Relaxed surfaces of Hg5Te8K16 (P4/mmm)

Miller indices refer to the conventional cell with roughly a = 5.7 Å, c = 33.4 Å. A slab's termination, or an adsorbate's site, needn't be the most stable one. Unless it was free, the lattice is the bulk crystal's, which may come from another functional.

A (001) slab (10 Hg, 32 K and 16 Te atoms), relaxed in r2SCAN+rVV10 with the first 46 atoms held:
58
Lattice="8.0953 0 0 0 8.0953 0 0 0 48.9367" pbc="T T F"
K 2.024 2.024 12.041
K 6.071 2.024 12.041
K 2.024 6.071 12.041
K 6.071 6.071 12.041
Te 0 0 14.057
Hg 4.048 0 14.069
Hg 0 4.048 14.069
Te 4.048 4.048 14.057
K 2.024 2.024 16.149
K 6.071 2.024 16.149
K 2.024 6.071 16.149
K 6.071 6.071 16.149
Te 4.048 0 18.201
Te 0 4.048 18.201
K 2.024 2.024 20.234
K 6.071 2.024 20.234
K 2.024 6.071 20.234
K 6.071 6.071 20.234
Te 0 0 22.267
Te 4.048 4.048 22.267
K 2.024 2.024 24.3
K 6.071 2.024 24.3
K 2.024 6.071 24.3
K 6.071 6.071 24.3
Te 4.048 0 26.333
Te 0 4.048 26.333
K 2.024 2.024 28.385
K 6.071 2.024 28.385
K 2.024 6.071 28.385
K 6.071 6.071 28.385
Te 0 0 30.477
Hg 4.048 0 30.465
Hg 0 4.048 30.465
Te 4.048 4.048 30.477
K 2.024 2.024 32.493
K 6.071 2.024 32.493
K 2.024 6.071 32.493
K 6.071 6.071 32.493
Te 4.048 0 34.464
Te 0 4.048 34.464
Hg 0 0 34.697
Hg 4.048 4.048 34.697
K 2.024 2.024 36.754
K 6.071 2.024 36.754
K 2.024 6.071 36.754
K 6.071 6.071 36.754
K 6.071 2.024 8.291
K 6.071 6.071 8.291
Hg 0.981 0 8.785
Hg 3.067 4.048 8.785
Te 3.998 0 10.025
Te 0.05 4.048 10.025
Te 4.106 0 38.909
Te 8.037 4.048 38.909
Hg 7.114 0 40.085
Hg 5.029 4.048 40.085
K 2.024 2.024 40.625
K 2.024 6.071 40.625

A (101) slab (20 Hg, 64 K and 32 Te atoms), relaxed in r2SCAN+rVV10 with the first 46 atoms held:
116
Lattice="11.4484 0 0 0 33.864 0 0 0 26.8437" pbc="T T F"
Te 2.862 3.943 11.36
Te 8.586 3.943 11.36
K 2.862 22.478 11.635
K 8.586 22.478 11.635
K 0 5.886 11.693
K 5.724 5.886 11.693
Hg 2.862 7.884 12.036
Hg 8.586 7.884 12.036
Te 0 24.54 11.989
Te 5.724 24.54 11.989
K 2.862 26.527 12.329
K 8.586 26.527 12.329
K 0 9.935 12.388
K 5.724 9.935 12.388
Te 2.862 11.957 12.735
Te 8.586 11.957 12.735
Hg 0 28.699 12.702
Hg 5.724 28.699 12.702
K 2.862 30.727 13.05
K 8.586 30.727 13.05
K 0 13.96 13.078
K 5.724 13.96 13.078
Hg 0 32.896 13.422
Hg 5.724 32.896 13.422
K 2.862 1.202 13.794
K 8.586 1.202 13.794
K 0 17.968 13.766
K 5.724 17.968 13.766
Hg 0 3.229 14.142
Hg 5.724 3.229 14.142
Te 2.862 19.972 14.109
Te 8.586 19.972 14.109
K 2.862 5.402 14.514
K 8.586 5.402 14.514
K 0 21.994 14.456
K 5.724 21.994 14.456
Hg 2.862 24.044 14.808
Hg 8.586 24.044 14.808
Te 0 7.389 14.855
Te 5.724 7.389 14.855
K 2.862 9.451 15.209
K 8.586 9.451 15.209
K 0 26.043 15.15
K 5.724 26.043 15.15
Te 2.862 27.986 15.484
Te 8.586 27.986 15.484
K 0 18.911 8.133
K 5.724 18.91 8.133
Hg 0 0.192 8.283
K 2.859 2.003 8.527
K 8.589 2.003 8.527
Te 2.862 20.844 8.585
Te 8.586 20.844 8.585
Hg 0 4.203 8.754
Hg 5.724 4.228 8.782
K 2.838 6.448 8.779
K 8.61 6.448 8.779
K 0 22.776 8.778
K 5.724 22.775 8.78
Te 0 8.319 9.238
Te 5.724 8.262 9.215
Hg 2.861 25.061 9.197
Hg 8.588 25.061 9.197
K 0 27.131 9.404
K 5.724 27.126 9.397
K 2.871 10.241 9.561
K 8.577 10.241 9.561
K 5.724 31.202 9.918
Te 2.879 28.874 10.016
Te 8.569 28.874 10.016
K 0 31.067 9.966
K 2.861 14.582 10.352
K 8.588 14.582 10.352
Te 0 16.421 10.607
Te 5.724 16.419 10.606
Te 2.75 33.355 10.682
Te 8.698 33.355 10.682
K 2.862 18.445 10.986
K 8.586 18.445 10.986
K 5.724 1.552 11.127
K 0 1.689 11.216
K 5.724 30.24 15.628
K 0 30.377 15.717
K 2.862 13.484 15.858
K 8.587 13.484 15.858
Te 0 15.51 16.238
Te 5.724 15.508 16.237
Te 2.974 32.438 16.162
Te 8.475 32.438 16.162
K 2.864 17.346 16.492
K 8.585 17.346 16.492
Te 2.845 3.055 16.828
Te 8.603 3.055 16.828
K 0 0.727 16.926
K 5.724 0.862 16.878
K 2.853 21.688 17.283
K 8.595 21.688 17.283
K 0 4.803 17.447
K 5.724 4.798 17.44
Hg 2.864 6.868 17.647
Hg 8.585 6.868 17.647
Te 5.724 23.61 17.606
Te 0 23.667 17.628
K 0 9.154 18.064
K 5.724 9.153 18.065
K 2.886 25.481 18.065
K 8.563 25.481 18.065
Hg 0 27.701 18.062
Hg 5.724 27.726 18.09
Te 2.862 11.084 18.259
Te 8.586 11.084 18.259
K 2.865 29.926 18.317
K 8.583 29.926 18.317
Hg 5.724 31.737 18.561
K 0 13.019 18.711
K 5.724 13.018 18.71

A (001) slab (5 Hg, 16 K and 8 Te atoms), relaxed in r2SCAN+rVV10 with the first 21 atoms held:
29
Lattice="5.7242 0 0 0 5.7242 0 0 0 46.8799" pbc="T T F"
Te 0 0 12
Hg 2.862 2.862 12.012
K 2.862 0 14.092
K 0 2.862 14.092
Te 2.862 2.862 16.144
K 2.862 0 18.177
K 0 2.862 18.177
Te 0 0 20.21
K 2.862 0 22.243
K 0 2.862 22.243
Te 2.862 2.862 24.276
K 2.862 0 26.328
K 0 2.862 26.328
Te 0 0 28.42
Hg 2.862 2.862 28.408
K 2.862 0 30.436
K 0 2.862 30.436
Te 2.862 2.862 32.407
Hg 0 0 32.64
K 2.862 0 34.697
K 0 2.862 34.697
Hg 0 0 7.713
Te 2.862 2.862 7.999
K 2.862 0 9.881
K 0 2.862 9.881
Hg 0 0 36.846
Te 2.862 2.862 37.05
K 2.862 0 38.904
K 0 2.862 38.904

A (103) slab (15 Hg, 48 K and 24 Te atoms), relaxed in r2SCAN+rVV10 with the first 44 atoms held:
87
Lattice="5.7242 0 0 0 37.5354 0 0 0 31.8104" pbc="T T F"
Hg 2.862 23.439 12.021
Te 0 4.92 12.149
K 0 11.722 12.43
K 2.862 30.34 12.353
Te 2.862 0.065 12.87
K 0 25.242 12.949
K 2.862 6.781 13.106
Hg 0 32.298 13.36
K 2.862 20.279 13.614
K 0 1.818 13.772
Te 2.862 26.994 13.85
K 0 15.338 14.29
K 2.862 34.255 14.367
Te 0 22.139 14.571
Hg 2.862 3.621 14.7
K 0 29.031 14.898
K 2.862 10.413 14.975
Te 2.862 17.145 15.22
Hg 0 36.084 15.308
K 2.862 23.932 15.494
K 0 5.471 15.651
Te 0 12.221 15.905
Te 2.862 30.988 15.905
K 0 18.97 16.159
K 2.862 0.509 16.317
Hg 0 25.892 16.502
Te 2.862 7.296 16.59
K 2.862 14.029 16.835
K 0 32.946 16.912
Hg 2.862 20.82 17.111
Te 0 2.302 17.239
K 2.862 27.721 17.443
K 0 9.103 17.52
K 0 22.623 18.039
Te 2.862 34.982 17.96
K 2.862 4.162 18.196
Hg 0 29.679 18.45
K 2.862 17.661 18.704
Te 2.862 24.376 18.94
K 0 36.735 18.862
K 0 12.719 19.38
K 2.862 31.636 19.457
Te 0 19.521 19.661
Hg 2.862 1.003 19.79
Hg 0 37.515 7.584
Te 2.862 2.294 7.977
K 0 4.064 8.142
K 2.862 22.969 8.542
K 0 17.989 9.218
K 0 32.686 9.195
K 2.862 36.799 9.404
Hg 2.862 5.944 9.47
Te 0 24.851 9.519
K 2.862 13.045 9.913
Te 2.862 19.821 10.082
Hg 0 1.334 10.296
K 2.862 26.489 10.281
K 0 8.131 10.559
Te 0 14.867 10.776
Te 2.862 33.426 10.816
K 0 21.615 11.078
K 2.862 3.079 11.272
Hg 0 28.276 11.384
Te 2.862 9.919 11.489
K 2.862 16.67 11.749
K 0 35.728 11.838
K 0 26.175 20.04
K 2.862 7.765 20.065
Te 2.862 14.501 20.31
K 2.862 21.397 20.518
Hg 0 33.694 20.466
K 0 2.816 20.736
Te 0 9.556 21.033
Te 2.862 28.58 21.001
K 0 16.314 21.237
K 2.862 35.482 21.52
Te 2.862 4.6 21.73
K 2.862 11.393 21.893
Hg 2.862 18.512 22.308
K 0 29.701 22.324
Te 0 37.096 22.291
K 2.862 25.229 22.455
K 0 6.444 22.595
Hg 0 23.644 22.591
K 2.862 1.455 23.271
K 0 20.287 23.567
Te 2.862 22.069 23.758

A (102) slab (10 Hg, 32 K and 16 Te atoms), relaxed in r2SCAN+rVV10 with the first 21 atoms held:
58
Lattice="5.7242 0 0 0 35.2855 0 0 0 26.4929" pbc="T T F"
Te 0 4.306 11.245
K 2.862 23.601 11.812
K 2.862 6.284 11.924
K 0 14.923 11.861
K 0 32.725 11.916
Te 2.862 16.845 12.521
Hg 0 25.686 12.527
Te 2.862 34.891 12.659
K 2.862 10.148 13.249
K 0 18.787 13.186
K 2.862 27.631 13.195
K 0 1.47 13.298
Te 0 12.071 13.909
Hg 2.862 20.754 13.861
Hg 0 29.714 13.909
Hg 2.862 3.388 13.956
K 0 22.672 14.519
K 0 5.356 14.631
K 2.862 13.994 14.569
K 2.862 31.796 14.623
Te 2.862 24.537 15.159
K 2.862 11.88 7.817
K 2.862 29.09 7.782
Hg 2.862 22.565 8.406
Hg 2.862 5.307 8.506
Hg 0 31.317 8.537
Te 0 13.725 8.586
K 0 24.511 8.964
K 0 7.204 9.131
K 2.862 15.53 9.179
K 2.862 33.801 9.364
Te 2.862 26.338 9.614
Te 2.862 9.004 9.836
Hg 0 0.484 10.1
K 2.862 2.547 10.625
K 0 10.961 10.589
K 2.862 19.804 10.554
K 0 28.445 10.583
Te 2.862 30.778 10.653
Te 0 21.722 11.046
Te 2.862 7.29 15.304
Hg 0 33.473 15.545
K 0 9.12 15.867
K 2.862 17.911 15.871
K 2.862 0.636 15.989
K 0 26.699 16.2
Te 2.862 28.944 16.21
Te 0 19.843 16.565
Te 0 2.562 16.663
K 0 13.374 17.278
K 2.862 21.727 17.316
K 2.862 4.429 17.373
K 0 30.754 17.73
Hg 0 23.657 17.845
Te 2.862 15.123 17.856
Te 2.862 33.225 17.899
K 0 17.027 18.622
K 0 34.976 18.786

A (118) slab (20 Hg, 64 K and 32 Te atoms), relaxed in r2SCAN+rVV10 with the first 58 atoms held:
116
Lattice="8.0953 0 0 0 46.5031 0 0 0 24.7199" pbc="T T F"
Te 4.048 15.095 10.685
Te 4.048 3.622 10.833
K 2.024 6.504 10.81
K 6.071 6.504 10.81
Hg 0 9.406 10.806
Te 4.048 9.415 10.814
K 2.024 12.271 10.765
K 6.071 12.271 10.765
Hg 0 15.262 10.847
K 2.024 18.148 10.827
K 6.071 18.148 10.827
K 2.024 0.754 10.871
K 6.071 0.754 10.871
Te 0 21.137 10.907
Hg 4.048 21.137 10.907
K 2.024 41.52 10.944
K 6.071 41.52 10.944
Te 4.048 44.389 10.907
K 2.024 24.126 10.988
K 6.071 24.126 10.988
Hg 0 27.012 10.967
K 2.024 30.003 11.05
K 6.071 30.003 11.05
Hg 0 32.868 11.009
Te 4.048 32.859 11.001
K 2.024 35.77 11.005
K 6.071 35.77 11.005
Te 4.048 38.652 10.981
Te 4.048 27.179 11.13
Te 0 12.277 13.59
Te 0 0.804 13.738
K 2.024 3.686 13.715
K 6.071 3.686 13.715
Te 0 6.596 13.719
Hg 4.048 6.588 13.711
K 2.024 9.452 13.67
K 6.071 9.452 13.67
K 2.024 15.329 13.732
K 6.071 15.329 13.732
Hg 4.048 12.444 13.752
Hg 0 18.319 13.813
Te 4.048 18.319 13.813
K 2.024 38.702 13.849
K 6.071 38.702 13.849
Te 0 41.57 13.813
K 2.024 44.439 13.776
K 6.071 44.439 13.776
K 2.024 21.308 13.893
K 6.071 21.308 13.893
Hg 4.048 24.193 13.873
Te 0 30.041 13.906
Hg 4.048 30.049 13.914
K 2.024 32.952 13.91
K 6.071 32.952 13.91
Te 0 35.834 13.887
Te 0 24.361 14.035
K 2.024 27.185 13.955
K 6.071 27.185 13.955
K 1.939 15.023 7.778
K 6.157 15.023 7.778
K 1.914 9.331 7.907
K 6.182 9.331 7.907
Hg 4.048 12.167 7.937
Te 0 17.787 7.882
K 1.893 3.579 8.014
K 6.202 3.579 8.014
Te 0 6.446 8.01
Te 0 12.208 8.024
K 1.893 20.824 7.971
K 6.202 20.824 7.971
Te 0 0.702 8.09
K 1.89 32.678 8.095
K 6.205 32.678 8.095
Hg 4.048 35.603 8.128
K 1.894 38.545 8.133
K 6.202 38.545 8.133
K 1.89 44.326 8.09
K 6.206 44.326 8.09
Hg 4.048 18.035 8.162
Te 4.048 23.573 8.154
K 2.151 26.79 8.157
K 5.944 26.79 8.157
Hg 4.048 29.837 8.235
Te 0 35.614 8.235
Te 0 41.437 8.162
Hg 0 23.968 8.326
Te 0 29.64 8.28
Te 4.048 9.815 16.44
Hg 4.048 15.488 16.394
Te 4.048 3.842 16.485
Hg 0 9.619 16.485
K 2.154 0.911 16.587
K 5.941 0.911 16.587
Hg 0 3.852 16.592
K 2.158 6.778 16.624
K 5.938 6.778 16.624
K 1.897 12.666 16.563
K 6.198 12.666 16.563
Te 0 15.882 16.566
Hg 0 21.421 16.558
Te 4.048 38.754 16.63
K 2.158 41.633 16.63
K 5.937 41.633 16.63
Te 4.048 44.522 16.558
K 2.155 18.631 16.749
K 5.941 18.631 16.749
Te 4.048 27.248 16.696
Te 4.048 33.01 16.71
K 2.154 35.876 16.706
K 5.941 35.876 16.706
Te 4.048 21.669 16.837
Hg 0 27.289 16.783
K 2.134 30.125 16.813
K 5.961 30.125 16.813
K 2.109 24.433 16.942
K 5.986 24.433 16.942

A (100) slab (10 Hg, 32 K and 16 Te atoms), relaxed in r2SCAN+rVV10 with the first 29 atoms held:
58
Lattice="5.7242 0 0 0 33.3767 0 0 0 24.1463" pbc="T T F"
Te 2.862 0 10.642
K 0 2.201 10.642
Te 2.862 4.491 10.642
K 0 6.463 10.642
Hg 2.862 8.49 10.642
K 0 10.571 10.642
Te 2.862 12.623 10.642
K 0 14.655 10.642
K 0 18.722 10.642
Te 2.862 20.754 10.642
K 0 22.806 10.642
Hg 2.862 24.886 10.642
K 0 26.914 10.642
Te 2.862 28.885 10.642
K 0 31.175 10.642
Hg 0 0 13.504
K 2.862 2.201 13.504
Hg 0 4.258 13.504
K 2.862 6.463 13.504
Te 0 8.479 13.504
K 2.862 10.571 13.504
K 2.862 14.655 13.504
Te 0 16.688 13.504
K 2.862 18.722 13.504
K 2.862 22.806 13.504
Te 0 24.898 13.504
K 2.862 26.914 13.504
Hg 0 29.118 13.504
K 2.862 31.175 13.504
K 2.862 6.55 7.685
K 2.862 26.826 7.685
Te 0 8.379 7.77
K 2.862 10.391 7.814
K 2.862 14.793 7.846
Te 0 16.688 7.843
K 2.862 18.584 7.846
K 2.862 22.986 7.814
Te 0 24.998 7.77
Hg 0 4.448 7.948
Hg 0 28.928 7.948
Hg 0 0 8.055
K 2.862 2.266 8.111
K 2.862 31.111 8.111
Te 2.862 0 15.971
Te 2.862 4.531 16.16
Te 2.862 12.622 16.242
Te 2.862 20.754 16.242
Te 2.862 28.846 16.16
K 0 14.501 16.32
K 0 18.876 16.32
Hg 2.862 8.337 16.374
K 0 10.649 16.42
K 0 22.728 16.42
Hg 2.862 25.04 16.374
K 0 6.288 16.52
K 0 27.088 16.52
K 0 2.156 16.692
K 0 31.221 16.692

A (201) slab (20 Hg, 64 K and 32 Te atoms), relaxed in r2SCAN+rVV10 with the first 42 atoms held:
116
Lattice="5.7242 0 0 0 66.9984 0 0 0 26.9666" pbc="T T F"
Te 2.862 53.688 11.502
K 2.862 22.234 11.677
K 0 55.733 11.677
Te 0 24.318 11.856
Hg 2.862 57.805 11.855
K 2.862 26.327 12.028
K 0 59.826 12.028
Hg 0 28.523 12.216
Te 2.862 61.79 12.196
K 2.862 30.572 12.392
K 0 64.071 12.392
Hg 0 32.766 12.58
Te 2.862 66.265 12.58
K 0 1.46 12.768
K 2.862 34.959 12.768
Hg 0 37.008 12.944
Te 2.862 3.741 12.964
K 0 5.705 13.132
K 2.862 39.205 13.132
Hg 2.862 7.726 13.306
Te 0 41.213 13.305
K 0 9.798 13.483
K 2.862 43.297 13.483
Te 2.862 11.843 13.659
K 0 13.868 13.832
K 2.862 47.367 13.832
Te 0 49.393 14.006
K 0 17.92 14.18
K 2.862 51.419 14.18
Te 2.862 19.945 14.353
K 0 21.989 14.529
K 2.862 55.488 14.529
Hg 2.862 24.062 14.706
Te 0 57.573 14.707
K 0 26.082 14.88
K 2.862 59.581 14.88
Te 2.862 28.046 15.048
Hg 0 61.777 15.068
K 0 30.328 15.244
K 2.862 63.827 15.244
Te 2.862 32.521 15.432
Hg 0 66.02 15.432
K 0 10.132 7.705
Te 2.862 12.101 8.031
K 0 14.012 8.137
K 2.862 47.766 8.141
Te 0 49.776 8.415
K 0 18.529 8.505
K 2.862 51.622 8.564
Te 2.862 20.387 8.792
K 0 22.376 8.791
K 2.862 56.126 8.868
Hg 2.862 24.704 9.015
K 0 26.746 9.038
Te 0 58.164 9.01
K 2.862 59.981 9.069
K 0 30.872 9.228
Te 2.862 28.465 9.54
Hg 0 62.051 9.511
K 0 35.158 9.589
K 2.862 64.217 9.865
Hg 0 66.486 10.013
Te 2.862 32.977 10.126
K 0 39.298 10.123
K 2.862 6.038 10.206
K 2.862 1.737 10.254
Hg 0 3.927 10.262
Te 0 7.809 10.349
Te 2.862 37.503 10.345
Hg 2.862 41.323 10.446
K 0 43.632 10.623
K 2.862 9.963 10.665
K 2.862 14.044 10.938
Te 2.862 45.569 10.85
Te 0 16.071 11.037
K 0 47.583 11.037
K 2.862 18.095 11.336
K 0 51.642 11.352
K 0 34.819 15.443
K 2.862 1.366 15.638
K 2.862 5.509 15.909
K 0 39.054 15.966
Hg 0 3.238 16.147
Te 0 7.522 16.125
Te 2.862 37.072 16.132
Hg 2.862 41.001 16.243
K 0 43.048 16.313
K 2.862 9.441 16.368
Te 2.862 45.092 16.546
K 0 46.989 16.599
K 2.862 13.742 16.664
Te 0 15.66 16.771
K 2.862 17.537 16.963
K 0 51.357 16.978
Te 2.862 53.206 17.093
K 2.862 21.926 17.366
K 0 55.183 17.42
Te 0 23.932 17.571
Hg 2.862 57.501 17.582
Hg 0 27.849 17.739
Te 2.862 61.299 17.691
K 2.862 25.743 17.824
K 2.862 30.062 17.761
Hg 0 32.384 17.903
K 0 59.525 17.898
Te 2.862 65.902 17.863
K 2.862 34.521 18.24
K 0 63.661 18.389
Te 2.862 3.503 18.532
Hg 0 36.646 18.466
K 0 0.965 18.856
Hg 2.862 7.179 18.99
Te 0 40.773 18.992
K 0 5.314 19.061
K 2.862 38.91 19.136
K 2.862 42.847 19.221

A (203) slab (20 Hg, 64 K and 32 Te atoms), relaxed in r2SCAN+rVV10 with the first 68 atoms held:
116
Lattice="5.7242 0 0 0 68.9269 0 0 0 30.1603" pbc="T T F"
K 0 33.743 11.98
K 2.862 68.207 11.98
Te 0 22.687 12.091
Hg 2.862 57.139 12.088
K 0 12.054 12.311
K 2.862 46.517 12.311
Hg 0 1.272 12.492
K 2.862 24.639 12.593
Te 2.862 35.961 12.55
K 0 59.103 12.593
Te 0 48.486 12.817
K 2.862 3.407 13.041
K 0 37.87 13.041
Hg 0 26.774 13.142
Te 2.862 61.012 13.084
K 0 15.992 13.324
K 2.862 50.455 13.324
Te 0 5.359 13.544
Hg 2.862 39.834 13.547
K 2.862 28.766 13.655
K 0 63.229 13.655
Te 2.862 17.96 13.83
K 2.862 7.385 14.065
K 0 41.848 14.065
Hg 0 30.898 14.203
Te 2.862 65.361 14.203
K 0 19.948 14.341
K 2.862 54.411 14.341
Te 2.862 43.836 14.576
K 2.862 33.03 14.752
K 0 67.494 14.752
Hg 2.862 21.962 14.86
Te 0 56.437 14.863
K 2.862 11.341 15.082
K 0 45.804 15.082
Te 2.862 0.784 15.322
Hg 0 35.022 15.264
K 0 23.926 15.365
K 2.862 58.39 15.365
Te 0 13.31 15.589
K 0 2.693 15.813
K 2.862 37.157 15.813
Te 2.862 25.835 15.856
Hg 0 60.524 15.914
K 2.862 15.279 16.096
K 0 49.742 16.096
Hg 2.862 4.657 16.318
Te 0 39.109 16.315
K 0 28.053 16.426
K 2.862 62.516 16.426
Te 2.862 51.711 16.602
K 0 6.672 16.837
K 2.862 41.135 16.837
Te 2.862 30.185 16.975
Hg 0 64.648 16.975
K 2.862 19.235 17.113
K 0 53.698 17.113
Te 2.862 8.659 17.348
K 0 32.317 17.523
K 2.862 66.78 17.523
Te 0 21.261 17.634
Hg 2.862 55.713 17.631
K 0 10.628 17.854
K 2.862 45.091 17.854
Hg 0 68.772 18.036
K 2.862 23.213 18.137
Te 2.862 34.535 18.094
K 0 57.677 18.137
K 0 17.346 7.801
K 0 64.835 7.883
Te 2.862 19.228 8.413
K 0 21.177 8.728
K 2.862 55.907 8.81
K 0 0.032 8.876
Te 2.862 66.353 8.877
Hg 2.862 23.49 9.347
Te 0 57.945 9.339
K 2.862 12.735 9.523
K 0 25.538 9.715
K 2.862 59.746 9.722
Te 2.862 2.088 9.94
Te 0 14.641 10.05
K 0 3.946 10.128
Hg 0 61.759 10.43
Te 2.862 27.174 10.503
K 2.862 16.605 10.581
K 0 29.621 10.555
K 0 51.193 10.582
Hg 2.862 5.995 10.77
Te 2.862 53.156 11.005
K 2.862 63.882 11.18
Hg 0 66.203 11.246
K 0 8.209 11.31
K 2.862 20.649 11.537
K 0 55.139 11.573
Te 2.862 10.07 11.813
Te 2.862 31.493 11.848
Te 2.862 59.67 18.283
Te 0 47.056 18.417
Hg 0 25.264 18.469
K 0 36.512 18.475
K 2.862 2.099 18.696
K 2.862 49.029 18.847
K 2.862 27.389 18.871
Te 0 3.916 19.049
Hg 2.862 38.441 19.102
Hg 0 29.537 19.484
K 2.862 5.936 19.593
K 0 40.444 19.59
K 2.862 31.768 20
Te 2.862 42.382 20.181
K 0 44.371 20.619
Hg 0 33.9 20.657
K 2.862 35.839 21.452
Te 0 37.623 21.768
K 2.862 39.663 22.372

A (100) slab (20 Hg, 64 K and 32 Te atoms), relaxed in r2SCAN+rVV10 with the first 28 atoms held:
116
Lattice="5.7242 0 0 0 66.7534 0 0 0 27.0084" pbc="T T F"
Hg 0 0 13.504
K 2.862 2.201 13.504
Hg 0 4.258 13.504
K 2.862 6.463 13.504
Te 0 8.479 13.504
K 2.862 10.571 13.504
K 2.862 14.655 13.504
Te 0 16.688 13.504
K 2.862 18.722 13.504
K 2.862 22.806 13.504
Te 0 24.898 13.504
K 2.862 26.914 13.504
Hg 0 29.118 13.504
K 2.862 31.175 13.504
Hg 0 33.377 13.504
K 2.862 35.578 13.504
Hg 0 37.635 13.504
K 2.862 39.839 13.504
Te 0 41.855 13.504
K 2.862 43.947 13.504
K 2.862 48.032 13.504
Te 0 50.065 13.504
K 2.862 52.098 13.504
K 2.862 56.183 13.504
Te 0 58.275 13.504
K 2.862 60.291 13.504
Hg 0 62.495 13.504
K 2.862 64.552 13.504
K 2.862 6.584 7.483
K 2.862 26.833 7.461
K 2.862 10.419 7.741
K 2.862 22.995 7.732
Te 0 8.453 7.783
K 2.862 14.808 7.775
K 2.862 18.589 7.768
Te 0 24.982 7.777
Hg 0 4.425 7.935
Te 0 16.703 7.854
K 2.862 2.159 8.02
Hg 0 29.005 7.969
Hg 0 0.262 8.11
K 2.862 31.314 8.131
Te 2.862 28.791 10.343
Te 2.862 4.607 10.369
K 0 35.57 10.352
K 0 64.474 10.426
Te 2.862 12.616 10.502
Te 2.862 20.791 10.492
K 0 39.69 10.535
K 0 60.417 10.523
Te 2.862 0.046 10.649
Hg 2.862 8.461 10.576
K 0 10.566 10.621
K 0 14.648 10.641
K 0 18.745 10.644
K 0 22.832 10.61
Hg 2.862 24.934 10.571
K 0 44.034 10.613
K 0 56.086 10.611
K 0 6.533 10.668
K 0 26.863 10.684
Hg 2.862 41.783 10.661
K 0 47.877 10.701
K 0 52.243 10.699
Hg 2.862 58.334 10.665
K 0 2.289 10.776
K 0 31.179 10.769
Te 2.862 33.326 10.772
Te 2.862 45.993 10.754
Te 2.862 54.136 10.756
Te 2.862 37.865 10.856
Te 2.862 62.246 10.872
Te 2.862 28.869 16.137
Te 2.862 4.489 16.152
K 0 35.666 16.232
K 0 64.556 16.24
Te 2.862 66.703 16.236
Hg 2.862 8.407 16.348
Te 2.862 12.617 16.254
K 0 14.5 16.307
K 0 18.866 16.309
Te 2.862 20.759 16.252
Hg 2.862 24.957 16.343
K 0 39.91 16.34
K 0 60.239 16.325
K 0 10.657 16.396
K 0 22.709 16.397
Te 2.862 33.422 16.359
Hg 2.862 41.837 16.433
K 0 43.943 16.387
K 0 48.024 16.368
K 0 52.122 16.364
K 0 56.209 16.399
Hg 2.862 58.311 16.437
K 0 6.313 16.474
K 0 27.041 16.485
Te 2.862 45.992 16.506
Te 2.862 54.168 16.517
K 0 31.097 16.582
Te 2.862 37.984 16.639
K 0 2.193 16.656
Te 2.862 62.168 16.666
Hg 0 33.639 18.899
K 2.862 64.691 18.878
K 2.862 35.535 18.989
Hg 0 62.381 19.039
Hg 0 37.802 19.074
Te 0 41.83 19.225
K 2.862 48.185 19.234
Te 0 50.079 19.154
K 2.862 51.966 19.24
Te 0 58.359 19.231
K 2.862 43.796 19.268
K 2.862 56.372 19.277
K 2.862 39.96 19.525
K 2.862 60.21 19.548
